Relaxed point defects in GaIn15N16 (P-42m)

Each is one defect in a periodic cell, named by the atoms that it adds and removes. Nearby atoms may have rearranged, and its site needn't be the most stable one. Unless it was free, the lattice is the bulk crystal's, which may come from another functional.

In in place of one N atom (Ga2In31N31, charge +3, atomic moments summing to 0.6 μB), loosely relaxed in r2SCAN+rVV10:
64
Lattice="0 0 9.9037 9.9064 0 0 0 9.9064 0" pbc="T T T"
N 8.778 8.778 1.116
N 1.17 1.168 1.2
N 6.292 1.158 1.189
N 8.655 3.707 1.237
N 6.227 6.225 1.235
N 1.16 6.289 1.188
N 3.71 8.651 1.237
In 2.749 2.745 2.153
In 9.733 2.402 2.492
In 7.469 5.004 2.466
In 5.006 7.467 2.467
In 9.84 7.533 2.479
In 2.405 9.731 2.491
In 7.534 9.838 2.48
In 5.4 2.302 2.642
In 2.307 5.398 2.639
N 3.664 1.293 3.641
N 1.296 3.663 3.639
N 8.697 6.223 3.708
N 6.224 8.695 3.709
N 8.741 1.112 3.833
N 6.298 3.758 3.785
N 3.76 6.298 3.786
N 1.113 8.74 3.832
In 7.504 2.428 5.017
In 4.963 4.962 4.981
In 9.893 4.983 4.97
In 2.429 7.504 5.017
In 7.468 7.466 4.977
In 4.984 9.892 4.972
Ga 9.887 9.886 4.964
In 2.436 2.435 5.118
N 1.116 1.115 6.105
N 8.767 8.765 6.103
N 6.217 1.225 6.201
N 3.716 3.714 6.207
N 8.683 3.731 6.19
N 1.225 6.215 6.2
N 6.212 6.21 6.183
N 3.731 8.682 6.191
In 9.827 2.399 7.368
In 4.994 2.479 7.415
In 2.48 4.993 7.414
In 7.436 4.979 7.433
In 4.98 7.435 7.432
In 9.884 7.485 7.431
In 2.399 9.827 7.368
In 7.487 9.882 7.431
N 3.737 1.157 8.557
N 1.158 3.736 8.556
N 8.78 1.135 8.748
N 6.203 3.703 8.685
N 3.703 6.204 8.683
N 8.683 6.208 8.654
N 6.209 8.682 8.654
N 1.136 8.778 8.747
In 2.226 2.225 9.46
In 7.49 2.446 9.853
In 9.882 4.948 9.891
In 5.001 5.003 9.888
In 2.447 7.489 9.852
In 7.473 7.471 9.876
In 4.949 9.88 9.892
Ga 9.887 9.885 9.872

In in place of one N atom (Ga2In31N31, charge -1, atomic moments summing to 0.7 μB), relaxed in r2SCAN+rVV10:
64
Lattice="0 0 9.9037 9.9064 0 0 0 9.9064 0" pbc="T T T"
In 4.942 0.023 0.003
N 8.744 8.758 1.127
N 1.018 1.014 1.164
N 6.323 1.132 1.231
In 3.553 3.631 1.23
N 8.703 3.7 1.243
N 1.11 6.332 1.222
N 3.706 8.682 1.246
N 6.321 6.296 1.268
In 2.443 0.028 2.461
In 0.02 2.421 2.474
In 7.486 4.962 2.492
In 4.958 7.445 2.474
In 9.848 7.572 2.497
In 7.537 9.854 2.499
In 5.23 2.321 2.642
In 2.167 5.225 2.704
N 3.731 1.186 3.744
N 8.706 6.234 3.725
N 6.216 8.676 3.714
N 8.785 1.126 3.803
N 1.138 3.698 3.804
N 6.342 3.723 3.819
N 3.698 6.28 3.781
N 1.155 8.788 3.795
In 2.469 2.45 4.937
In 4.956 4.942 4.931
Ga 0.015 9.904 4.935
In 7.508 2.393 4.988
In 9.86 4.979 5.037
In 2.42 7.516 4.987
In 7.467 7.47 4.962
In 4.967 9.875 4.991
N 1.152 1.13 6.06
N 8.781 8.776 6.085
N 6.21 1.22 6.221
N 3.714 3.703 6.178
N 8.646 3.696 6.191
N 1.244 6.223 6.22
N 6.202 6.214 6.167
N 3.703 8.67 6.204
In 9.83 2.369 7.32
In 4.947 2.474 7.443
In 2.488 4.944 7.441
In 7.46 4.97 7.384
In 0 7.492 7.422
In 4.959 7.454 7.405
In 2.392 9.854 7.369
In 7.485 9.891 7.422
N 1.085 3.708 8.485
N 3.673 1.164 8.578
N 6.295 3.679 8.616
N 8.675 6.22 8.632
N 6.195 8.691 8.644
N 8.779 1.112 8.732
N 3.719 6.232 8.653
N 1.139 8.757 8.745
In 2.083 2.197 9.635
In 5.203 5.113 9.792
In 7.503 2.424 9.896
In 0.008 4.951 9.88
In 2.454 7.465 9.898
In 7.494 7.508 9.871
Ga 9.852 9.833 9.88
